Relaxed crystal structures

Sr2Hf2(O2)F10 (C2/m), relaxed in r2SCAN+rVV10:
{"group": "C2/m", "cell": {"a": 10.762, "b": 7.7, "c": 5.041, "beta": 90.49}, "sites": [["Hf", "4g", 0, 0.2629, 0], ["Sr", "4i", 0.2373, 0, 0.4532], ["O", "4i", 0.033, 0, 0.1304], ["F", "4i", 0.4119, 0, 0.1333], ["F", "8j", 0.1065, 0.3063, 0.3248], ["F", "8j", 0.1585, 0.2008, 0.7995]]}

K4Hf2(O2)F10 (C2/m), relaxed in r2SCAN+rVV10:
{"group": "C2/m", "cell": {"a": 11.313, "b": 6.436, "c": 7.107, "beta": 91.76}, "sites": [["K", "4i", 0.1458, 0, 0.0046], ["K", "4i", 0.156, 0, 0.5028], ["Hf", "4i", 0.4439, 0, 0.264], ["O", "4i", 0.4353, 0, 0.9703], ["F", "4i", 0.3966, 0, 0.5473], ["F", "8j", 0.0056, 0.2034, 0.2706], ["F", "8j", 0.2048, 0.3073, 0.7577]]}

K8Hf4(O2)F22 (P-1), relaxed in r2SCAN+rVV10:
{"group": "P-1", "cell": {"a": 6.477, "b": 6.522, "c": 13.898, "alpha": 89.4, "beta": 89.67, "gamma": 119.84}, "sites": [["Hf", "2i", 0.0553, 0.1177, 0.135], ["Hf", "2i", 0.9483, 0.9007, 0.3778], ["K", "2i", 0.3529, 0.708, 0.0018], ["K", "2i", 0.3553, 0.6982, 0.2537], ["K", "2i", 0.652, 0.3198, 0.2523], ["K", "2i", 0.3353, 0.691, 0.5002], ["O", "2i", 0.065, 0.1286, 0.9847], ["F", "2i", 0.1149, 0.2161, 0.2799], ["F", "2i", 0.8887, 0.8085, 0.232], ["F", "2i", 0.0841, 0.202, 0.4768], ["F", "2i", 0.2857, 0.9909, 0.1408], ["F", "2i", 0.6983, 0.9993, 0.1344], ["F", "2i", 0.3976, 0.4126, 0.1217], ["F", "2i", 0.0163, 0.4165, 0.1256], ["F", "2i", 0.304, 0.0256, 0.3822], ["F", "2i", 0.7137, 0.0212, 0.372], ["F", "2i", 0.9939, 0.6059, 0.3716], ["F", "2i", 0.6095, 0.6037, 0.3832]]}

K4Hf2(O2)F10 (C2/m), relaxed in r2SCAN0:
{"group": "C2/m", "cell": {"a": 11.418, "b": 6.469, "c": 7.115, "beta": 91.81}, "sites": [["K", "4i", 0.1464, 0, 0.0064], ["K", "4i", 0.1562, 0, 0.5024], ["Hf", "4i", 0.445, 0, 0.2636], ["O", "4i", 0.4372, 0, 0.9708], ["F", "4i", 0.3984, 0, 0.546], ["F", "8j", 0.0058, 0.2054, 0.2709], ["F", "8j", 0.2018, 0.3092, 0.758]]}

Cs2Hf(O2)F4 (C2), relaxed in r2SCAN+rVV10:
{"group": "C2", "cell": {"a": 11.299, "b": 6.408, "c": 4.887, "beta": 87.64}, "sites": [["Hf", "2a", 0, 0, 0], ["Cs", "4c", 0.3286, 0.0071, 0.6793], ["O", "4c", 0.9608, 0.295, 0.1299], ["F", "4c", 0.1524, 0.9854, 0.2012], ["F", "4c", 0.9188, 0.8135, 0.2721]]}

Rb4Hf2(O2)F10 (C2/m), relaxed in r2SCAN+rVV10:
{"group": "C2/m", "cell": {"a": 11.805, "b": 6.625, "c": 7.237, "beta": 91.48}, "sites": [["Rb", "4i", 0.1467, 0, 0.0058], ["Rb", "4i", 0.1573, 0, 0.5025], ["Hf", "4i", 0.4477, 0, 0.2635], ["O", "4i", 0.4379, 0, 0.9734], ["F", "4i", 0.4016, 0, 0.5444], ["F", "8j", 0.0074, 0.2118, 0.2691], ["F", "8j", 0.1949, 0.3139, 0.7563]]}

RbHfNOF6 (P3m1), relaxed in r2SCAN+rVV10:
{"group": "P3m1", "cell": {"a": 6.18, "c": 4.593}, "sites": [["Hf", "1a", 0, 0, 0], ["Rb", "1b", "1/3", "2/3", 0.6853], ["N", "1c", "2/3", "1/3", 0.5364], ["O", "1c", "2/3", "1/3", 0.3006], ["F", "3d", 0.162, 0.838, 0.2049], ["F", "3d", 0.8518, 0.1482, 0.7242]]}

Hf2(O2)F6 (Cmmm), relaxed in r2SCAN+rVV10:
{"group": "Cmmm", "cell": {"a": 6.187, "b": 5.587, "c": 7.623}, "sites": [["Hf", "4k", 0, 0, 0.2625], ["O", "4g", 0.1203, 0, 0], ["F", "4j", 0, 0.2028, 0.5], ["F", "8m", 0.25, 0.25, 0.257]]}

Rb4Hf2(O2)F10 (Immm), relaxed in r2SCAN+rVV10:
{"group": "Immm", "cell": {"a": 6.602, "b": 6.13, "c": 16.83}, "sites": [["Hf", "4i", 0, 0, 0.1227], ["Rb", "2b", 0, 0.5, 0.5], ["Rb", "2d", 0.5, 0, 0.5], ["Rb", "4j", 0.5, 0, 0.2453], ["O", "4e", 0.1118, 0, 0], ["F", "4i", 0, 0, 0.2399], ["F", "16o", 0.2122, 0.2357, 0.1294]]}

Rb4Hf2(O2)F10 (Pnnm), relaxed in r2SCAN+rVV10:
{"group": "Pnnm", "cell": {"a": 11.695, "b": 7.255, "c": 6.637}, "sites": [["Hf", "4g", 0.9484, 0.2663, 0], ["Rb", "4g", 0.6578, -0.0005, 0], ["Rb", "4g", 0.6489, 0.4984, 0], ["O", "4g", 0.9372, 0.977, 0], ["F", "4g", 0.9002, 0.5476, 0], ["F", "8h", 0.0088, 0.2692, 0.2876], ["F", "8h", 0.8048, 0.2525, 0.1859]]}
